Relaxed structures: Fm-3m Na2S(111) on I4/mmm Ba2SnO4(001)

7 cells of Na2S(111) on 8 of Ba2SnO4(001), with [1-21] along [010]; the film is strained by +4.5% and +3.4% in the plane and −2.3% along its normal. The learned potential PET-MAD placed the film on the substrate, for up to three pairs of terminations. DFT then relaxed up to 6 Å on each side of the interface, with the rest of the substrate held and the rest of the film rigid, and the same atoms of each slab alone.

The interface (48 Ba, 70 Na, 96 O, 35 S and 24 Sn atoms), relaxed in r2SCAN+rVV10:
273
Lattice="-8.2876 0 0 -4.1438 -16.5752 0 0 0 50.4" pbc="T T F"
O -8.292 -16.572 7.259
O -4.148 -16.572 7.259
O -8.292 -12.428 7.259
O -4.148 -12.428 7.259
O -8.292 -8.284 7.259
O -4.148 -8.284 7.259
O -8.292 -4.14 7.259
O -4.148 -4.14 7.259
Ba -10.359 -14.503 7.356
Ba -6.215 -14.503 7.356
Ba -10.359 -10.359 7.356
Ba -6.215 -10.359 7.356
Ba -6.215 -6.215 7.356
Ba -2.071 -6.215 7.356
Ba -6.215 -2.072 7.356
Ba -2.071 -2.072 7.356
O -8.29 -14.502 9.301
O -4.146 -14.502 9.301
O -10.362 -12.431 9.3
Sn -8.291 -12.43 9.298
O -6.219 -12.431 9.3
Sn -4.148 -12.43 9.298
O -8.29 -10.358 9.301
O -4.146 -10.358 9.301
Sn -8.291 -8.287 9.298
O -6.219 -8.287 9.3
Sn -4.148 -8.287 9.298
O -2.075 -8.287 9.3
O -8.29 -6.214 9.301
O -4.146 -6.214 9.301
Sn -8.291 -4.143 9.298
O -6.219 -4.143 9.3
Sn -4.148 -4.143 9.298
O -2.075 -4.143 9.3
O -8.29 -2.07 9.301
O -4.146 -2.07 9.301
O -6.219 0.001 9.3
Sn -4.147 0.001 9.298
O -2.075 0.001 9.3
Sn -0.004 0.001 9.298
Ba -10.364 -14.504 11.243
Ba -6.22 -14.504 11.243
Ba -10.364 -10.36 11.243
Ba -6.22 -10.36 11.243
Ba -6.22 -6.216 11.243
Ba -2.076 -6.216 11.243
Ba -6.22 -2.072 11.243
Ba -2.076 -2.072 11.243
O -8.288 -16.57 11.367
O -4.145 -16.57 11.367
O -8.288 -12.427 11.367
O -4.145 -12.427 11.367
O -8.288 -8.283 11.367
O -4.145 -8.283 11.367
O -8.288 -4.139 11.367
O -4.145 -4.139 11.367
O -10.36 -14.503 13.864
O -6.216 -14.503 13.864
O -10.36 -10.36 13.864
O -6.216 -10.36 13.864
O -6.216 -6.216 13.864
O -2.072 -6.216 13.864
O -6.216 -2.072 13.864
O -2.072 -2.072 13.864
Ba -8.288 -12.431 13.988
Ba -4.144 -12.431 13.988
Ba -8.288 -8.288 13.988
Ba -4.144 -8.288 13.988
Ba -8.288 -4.144 13.988
Ba -4.144 -4.144 13.988
Ba -4.144 0 13.988
Ba 0 0 13.988
Sn -10.36 -14.503 15.934
O -8.288 -14.503 15.934
Sn -6.216 -14.503 15.934
O -4.144 -14.503 15.934
O -10.36 -12.431 15.934
O -6.216 -12.431 15.934
Sn -10.36 -10.36 15.934
O -8.288 -10.36 15.934
Sn -6.216 -10.36 15.934
O -4.144 -10.36 15.934
O -6.216 -8.288 15.934
O -2.072 -8.288 15.934
O -8.288 -6.216 15.934
Sn -6.216 -6.216 15.934
O -4.144 -6.216 15.934
Sn -2.072 -6.216 15.934
O -6.216 -4.144 15.934
O -2.072 -4.144 15.934
O -8.288 -2.072 15.934
Sn -6.216 -2.072 15.934
O -4.144 -2.072 15.934
Sn -2.072 -2.072 15.934
O -6.216 0 15.934
O -2.072 0 15.934
Ba -8.288 -12.431 17.881
Ba -4.144 -12.431 17.881
Ba -8.288 -8.288 17.881
Ba -4.144 -8.288 17.881
Ba -8.288 -4.144 17.881
Ba -4.144 -4.144 17.881
Ba -4.144 0 17.881
Ba 0 0 17.881
O -10.36 -14.503 18.005
O -6.216 -14.503 18.005
O -10.36 -10.36 18.005
O -6.216 -10.36 18.005
O -6.216 -6.216 18.005
O -2.072 -6.216 18.005
O -6.216 -2.072 18.005
O -2.072 -2.072 18.005
O -8.251 -12.432 20.465
O -4.169 -12.433 20.474
O -8.272 -8.267 20.503
O -4.15 -8.271 20.513
O -8.282 -4.163 20.529
O -4.138 -4.127 20.53
O -4.128 -0.023 20.503
O -0.006 -0.019 20.513
Ba -10.355 -14.525 20.611
Ba -6.209 -14.519 20.622
Ba -10.355 -10.339 20.611
Ba -6.209 -10.345 20.622
Ba -6.212 -6.211 20.646
Ba -2.065 -6.21 20.643
Ba -6.209 -2.08 20.643
Ba -2.068 -2.079 20.646
O -10.357 -16.572 22.55
O -8.265 -14.5 22.504
O -10.365 -12.432 22.464
Sn -8.289 -12.432 22.518
Sn -4.128 -12.433 22.527
O -8.264 -10.365 22.505
O -10.358 -8.294 22.549
Sn -8.283 -16.557 22.577
O -4.153 -14.506 22.575
O -6.195 -12.433 22.584
O -4.153 -10.359 22.575
Sn -8.283 -8.307 22.577
O -6.206 -8.288 22.603
Sn -4.136 -8.284 22.584
O -8.274 -6.238 22.608
O -4.14 -6.202 22.607
Sn -8.281 -4.163 22.605
O -6.209 -4.141 22.596
Sn -4.137 -4.126 22.605
O -2.065 -4.149 22.595
O -8.284 -2.087 22.607
O -4.13 -2.051 22.609
Sn -8.28 -0.006 22.584
O -2.062 -0.002 22.602
Ba -10.367 -14.475 24.47
Ba -6.187 -14.376 24.533
O -8.325 -12.432 24.53
Ba -6.187 -10.489 24.533
Ba -10.368 -10.391 24.469
Ba -6.19 -6.325 24.541
Ba -2.079 -6.169 24.524
Ba -6.223 -2.122 24.525
Ba -2.047 -1.966 24.541
O -8.304 -16.473 24.62
O -4.087 -12.432 24.589
O -8.305 -8.39 24.62
O -4.119 -8.257 24.633
O -8.263 -0.033 24.633
O -8.279 -4.213 24.654
O -4.135 -4.077 24.654
Na -8.244 -15.677 26.706
Na -8.247 -9.188 26.704
Na -8.092 -4.87 26.828
Na -3.947 -3.422 26.829
Na -3.791 -12.435 26.871
Na -3.892 -7.909 26.866
Na -8.036 -0.385 26.866
S -6.397 -12.437 27.638
S -10.663 -14.813 27.723
S -10.664 -10.057 27.723
S -6.521 -7.484 27.768
S -2.397 -5.44 27.78
S -6.54 -2.856 27.78
S -2.378 -0.813 27.767
Na -9.091 -12.435 28.387
Na -5.232 -14.784 28.652
Na -5.234 -10.087 28.651
Na -5.178 -5.33 28.735
Na -1.033 -2.965 28.735
Na -9.317 -7.574 28.779
Na -5.173 -0.722 28.778
Na -10.651 -14.751 30.496
Na -6.519 -12.436 30.481
Na -10.651 -10.12 30.496
Na -6.516 -7.688 30.565
Na -2.4 -5.332 30.593
Na -6.544 -2.965 30.593
Na -2.372 -0.609 30.565
S -5.141 -14.815 31.414
S -9.258 -12.436 31.375
S -5.141 -10.057 31.414
S -9.283 -7.698 31.464
S -5.142 -5.316 31.456
S -0.998 -2.98 31.456
S -5.139 -0.599 31.463
Na -7.9 -14.804 32.324
Na -3.756 -12.436 32.324
Na -7.9 -10.068 32.324
Na -3.756 -7.7 32.324
Na -7.9 -5.332 32.324
Na -3.756 -2.964 32.324
Na -7.9 -0.597 32.324
Na -5.139 -14.805 34.212
Na -9.283 -12.437 34.212
Na -5.139 -10.069 34.212
Na -9.283 -7.701 34.212
Na -5.139 -5.333 34.212
Na -0.995 -2.966 34.212
Na -5.139 -0.598 34.212
S -7.902 -14.803 35.095
S -3.758 -12.435 35.095
S -7.902 -10.067 35.095
S -3.758 -7.699 35.095
S -7.902 -5.332 35.095
S -3.758 -2.964 35.095
S -7.902 -0.596 35.095
Na -10.662 -14.804 35.978
Na -6.519 -12.436 35.978
Na -10.662 -10.068 35.978
Na -6.519 -7.7 35.978
Na -2.375 -5.332 35.978
Na -6.519 -2.964 35.978
Na -2.375 -0.597 35.978
Na -7.901 -14.805 37.866
Na -3.758 -12.437 37.866
Na -7.901 -10.069 37.866
Na -3.758 -7.701 37.866
Na -7.901 -5.333 37.866
Na -3.758 -2.966 37.866
Na -7.901 -0.598 37.866
S -10.665 -14.803 38.749
S -6.521 -12.435 38.749
S -10.665 -10.067 38.749
S -6.521 -7.699 38.749
S -2.377 -5.332 38.749
S -6.521 -2.964 38.749
S -2.377 -0.596 38.749
Na -5.141 -14.806 39.629
Na -9.285 -12.438 39.629
Na -5.141 -10.07 39.629
Na -9.285 -7.702 39.629
Na -5.141 -5.334 39.629
Na -0.997 -2.966 39.629
Na -5.141 -0.598 39.629
Na -10.663 -14.803 41.497
Na -6.519 -12.435 41.497
Na -10.663 -10.067 41.497
Na -6.519 -7.699 41.497
Na -2.375 -5.332 41.497
Na -6.519 -2.964 41.497
Na -2.375 -0.596 41.497
S -5.141 -14.803 42.416
S -9.285 -12.435 42.416
S -5.141 -10.068 42.416
S -9.285 -7.7 42.416
S -5.141 -5.332 42.416
S -0.997 -2.964 42.416
S -5.141 -0.596 42.416
Na -7.906 -14.803 43.173
Na -3.763 -12.435 43.173
Na -7.906 -10.067 43.173
Na -3.763 -7.699 43.173
Na -7.906 -5.331 43.173
Na -3.763 -2.964 43.173
Na -7.906 -0.596 43.173

The strained slab of Fm-3m Na2S(111) alone (70 Na and 35 S atoms), relaxed in r2SCAN+rVV10:
105
Lattice="-8.2876 0 0 -4.1438 -16.5752 0 0 0 30.24" pbc="T T F"
Na -7.885 -14.804 7.048
Na -3.741 -12.436 7.048
Na -7.885 -10.069 7.048
Na -3.741 -7.701 7.048
Na -7.885 -5.333 7.048
Na -3.741 -2.965 7.048
Na -7.885 -0.597 7.048
S -10.646 -14.805 7.807
S -6.502 -12.437 7.807
S -10.646 -10.069 7.807
S -6.502 -7.701 7.807
S -2.358 -5.333 7.807
S -6.502 -2.965 7.807
S -2.358 -0.597 7.807
Na -5.125 -14.805 8.726
Na -9.269 -12.437 8.726
Na -5.125 -10.069 8.726
Na -9.269 -7.702 8.726
Na -5.125 -5.334 8.726
Na -0.981 -2.966 8.726
Na -5.125 -0.598 8.726
Na -10.656 -14.805 10.592
Na -6.512 -12.437 10.592
Na -10.656 -10.069 10.592
Na -6.512 -7.701 10.592
Na -2.369 -5.333 10.592
Na -6.512 -2.966 10.592
Na -2.369 -0.598 10.592
S -5.128 -14.804 11.477
S -9.271 -12.436 11.477
S -5.128 -10.068 11.477
S -9.271 -7.7 11.477
S -5.128 -5.332 11.477
S -0.984 -2.965 11.477
S -5.128 -0.597 11.477
Na -7.892 -14.804 12.343
Na -3.748 -12.436 12.343
Na -7.892 -10.068 12.343
Na -3.748 -7.7 12.343
Na -7.892 -5.332 12.343
Na -3.748 -2.964 12.343
Na -7.892 -0.596 12.343
Na -5.131 -14.805 14.231
Na -9.274 -12.437 14.231
Na -5.131 -10.069 14.231
Na -9.274 -7.701 14.231
Na -5.131 -5.333 14.231
Na -0.987 -2.965 14.231
Na -5.131 -0.598 14.231
S -7.894 -14.803 15.114
S -3.75 -12.435 15.114
S -7.894 -10.067 15.114
S -3.75 -7.699 15.114
S -7.894 -5.332 15.114
S -3.75 -2.964 15.114
S -7.894 -0.596 15.114
Na -10.654 -14.804 15.998
Na -6.51 -12.436 15.998
Na -10.654 -10.068 15.998
Na -6.51 -7.7 15.998
Na -2.367 -5.332 15.998
Na -6.51 -2.964 15.998
Na -2.367 -0.596 15.998
Na -7.893 -14.805 17.885
Na -3.749 -12.437 17.885
Na -7.893 -10.069 17.885
Na -3.749 -7.701 17.885
Na -7.893 -5.333 17.885
Na -3.749 -2.965 17.885
Na -7.893 -0.598 17.885
S -10.656 -14.803 18.769
S -6.513 -12.435 18.769
S -10.656 -10.067 18.769
S -6.513 -7.699 18.769
S -2.369 -5.332 18.769
S -6.513 -2.964 18.769
S -2.369 -0.596 18.769
Na -5.133 -14.805 19.648
Na -9.277 -12.438 19.648
Na -5.133 -10.07 19.648
Na -9.277 -7.702 19.648
Na -5.133 -5.334 19.648
Na -0.989 -2.966 19.648
Na -5.133 -0.598 19.648
Na -10.655 -14.803 21.517
Na -6.511 -12.435 21.517
Na -10.655 -10.067 21.517
Na -6.511 -7.699 21.517
Na -2.367 -5.331 21.517
Na -6.511 -2.963 21.517
Na -2.367 -0.596 21.517
S -5.133 -14.803 22.436
S -9.276 -12.435 22.436
S -5.133 -10.068 22.436
S -9.276 -7.7 22.436
S -5.133 -5.332 22.436
S -0.989 -2.964 22.436
S -5.133 -0.596 22.436
Na -7.898 -14.803 23.192
Na -3.754 -12.435 23.192
Na -7.898 -10.067 23.192
Na -3.754 -7.699 23.192
Na -7.898 -5.331 23.192
Na -3.754 -2.963 23.192
Na -7.898 -0.596 23.192
